Relaxed structures from a DFT study of CH3CCH adsorbed on Al-terminated γ-TiAl(110)

They can include metastable forms and reference structures, such as a clean host or a free molecule. Learned potentials proposed many of the starting structures, and made any amorphous part.

A slab (Al48C3H4Ti36), relaxed in rev-vdW-DF2 with the first 48 atoms held:
91
Lattice="12.1905 0 0 -4.0635 11.2331 0 0 0 25" pbc="T T F"
Al 0 1.404 6
Al 4.064 1.404 6
Al 8.127 1.404 6
Al 0 4.212 6
Al 4.064 4.212 6
Al 8.127 4.212 6
Al 0 7.021 6
Al 4.064 7.021 6
Al 8.127 7.021 6
Al 0 9.829 6
Al 4.064 9.829 6
Al 8.127 9.829 6
Ti 2.032 0 7.404
Ti 6.095 0 7.404
Ti 10.159 0 7.404
Ti 2.032 2.808 7.404
Ti 6.095 2.808 7.404
Ti 10.159 2.808 7.404
Ti -2.032 5.617 7.404
Ti 2.032 5.617 7.404
Ti 6.095 5.617 7.404
Ti -2.032 8.425 7.404
Ti 2.032 8.425 7.404
Ti 6.095 8.425 7.404
Al 0 1.404 8.808
Al 4.064 1.404 8.808
Al 8.127 1.404 8.808
Al 0 4.212 8.808
Al 4.064 4.212 8.808
Al 8.127 4.212 8.808
Al 0 7.021 8.808
Al 4.064 7.021 8.808
Al 8.127 7.021 8.808
Al 0 9.829 8.808
Al 4.064 9.829 8.808
Al 8.127 9.829 8.808
Ti 2.032 0 10.212
Ti 6.095 0 10.212
Ti 10.159 0 10.212
Ti 2.032 2.808 10.212
Ti 6.095 2.808 10.212
Ti 10.159 2.808 10.212
Ti -2.032 5.617 10.212
Ti 2.032 5.617 10.212
Ti 6.095 5.617 10.212
Ti -2.032 8.425 10.212
Ti 2.032 8.425 10.212
Ti 6.095 8.425 10.212
Al 4.07 1.403 11.638
Al 8.11 1.42 11.609
Al 0.003 4.185 11.647
Al 4.059 4.205 11.639
Al 8.115 4.23 11.619
Al 0.008 7.001 11.632
Al 4.07 7.011 11.631
Al 8.125 7.052 11.631
Al 0.013 9.825 11.628
Al 4.052 9.812 11.609
Al 8.146 9.863 11.641
Al -0.015 1.386 11.67
Ti 10.027 0.009 12.993
Ti 6.107 2.823 13.037
Ti 10.098 2.833 13.042
Ti 6.112 5.646 13.03
Ti 10.116 5.637 13.023
Ti -1.99 8.436 13.017
Ti 2.046 8.38 13.014
Ti 2.054 11.22 13.006
Ti 2.025 2.722 13.136
Ti 2.053 5.571 13.063
Ti 6.089 8.472 13.063
Ti -1.925 11.224 13.189
Al 0.011 7 14.348
Al 8.112 9.904 14.316
Al 4.237 1.371 14.388
Al 8.099 1.413 14.362
Al 4.121 4.215 14.352
Al 8.107 4.243 14.355
Al -0.068 4.252 14.352
Al 4.068 7.018 14.352
Al 8.144 7.07 14.359
Al 0.11 9.768 14.36
Al 4.035 9.821 14.358
Al -0.326 1.519 14.518
C 1.772 1.347 14.876
C 1.04 0.159 15.289
H 2.129 1.958 15.725
C -2.795 10.88 16.706
H -1.758 10.507 16.803
H -3.465 10.052 16.989
H 1.127 0.455 17.445

A slab (Al48C3H4Ti36), relaxed in rev-vdW-DF2 with the first 48 atoms held:
91
Lattice="12.1905 0 0 -4.0635 11.2331 0 0 0 25" pbc="T T F"
Al 0 1.404 6
Al 4.064 1.404 6
Al 8.127 1.404 6
Al 0 4.212 6
Al 4.064 4.212 6
Al 8.127 4.212 6
Al 0 7.021 6
Al 4.064 7.021 6
Al 8.127 7.021 6
Al 0 9.829 6
Al 4.064 9.829 6
Al 8.127 9.829 6
Ti 2.032 0 7.404
Ti 6.095 0 7.404
Ti 10.159 0 7.404
Ti 2.032 2.808 7.404
Ti 6.095 2.808 7.404
Ti 10.159 2.808 7.404
Ti -2.032 5.617 7.404
Ti 2.032 5.617 7.404
Ti 6.095 5.617 7.404
Ti -2.032 8.425 7.404
Ti 2.032 8.425 7.404
Ti 6.095 8.425 7.404
Al 0 1.404 8.808
Al 4.064 1.404 8.808
Al 8.127 1.404 8.808
Al 0 4.212 8.808
Al 4.064 4.212 8.808
Al 8.127 4.212 8.808
Al 0 7.021 8.808
Al 4.064 7.021 8.808
Al 8.127 7.021 8.808
Al 0 9.829 8.808
Al 4.064 9.829 8.808
Al 8.127 9.829 8.808
Ti 2.032 0 10.212
Ti 6.095 0 10.212
Ti 10.159 0 10.212
Ti 2.032 2.808 10.212
Ti 6.095 2.808 10.212
Ti 10.159 2.808 10.212
Ti -2.032 5.617 10.212
Ti 2.032 5.617 10.212
Ti 6.095 5.617 10.212
Ti -2.032 8.425 10.212
Ti 2.032 8.425 10.212
Ti 6.095 8.425 10.212
Al -0.015 1.383 11.604
Al 4.085 1.443 11.643
Al 8.138 1.409 11.633
Al -0.016 4.228 11.6
Al 8.132 4.215 11.641
Al -0.008 7.045 11.611
Al 8.12 7.007 11.637
Al 4.072 9.806 11.632
Al 8.128 9.815 11.629
Al 0.002 9.868 11.63
Al 4.054 4.196 11.689
Al 4.068 6.986 11.653
Ti 6.155 0.025 13.021
Ti 1.88 2.816 12.993
Ti 10.19 2.796 12.994
Ti -1.997 5.639 13.017
Ti 1.948 5.64 13.041
Ti -2.009 8.464 13.018
Ti 1.988 8.452 13.02
Ti 6.103 11.184 13.01
Ti 2.006 0.046 13.055
Ti 6.111 8.364 13.065
Ti 6.21 2.82 13.25
Ti 6.092 5.502 13.221
Al 4.021 1.443 14.304
Al 8.211 7.031 14.332
Al 4.079 9.806 14.348
Al 8.127 9.819 14.348
Al -0.04 1.39 14.357
Al 8.249 1.355 14.374
Al -0.039 4.222 14.364
Al 8.341 4.196 14.37
Al -0.023 7.063 14.355
Al 3.977 7.063 14.352
Al 0.018 9.885 14.353
Al 3.721 4.337 14.505
C 5.775 4.171 15.032
C 5.053 2.923 15.232
H 5.141 2.494 16.246
H 6.588 5.818 16.282
C 6.202 4.796 16.374
H 6.979 4.173 16.861
H 5.337 4.833 17.061
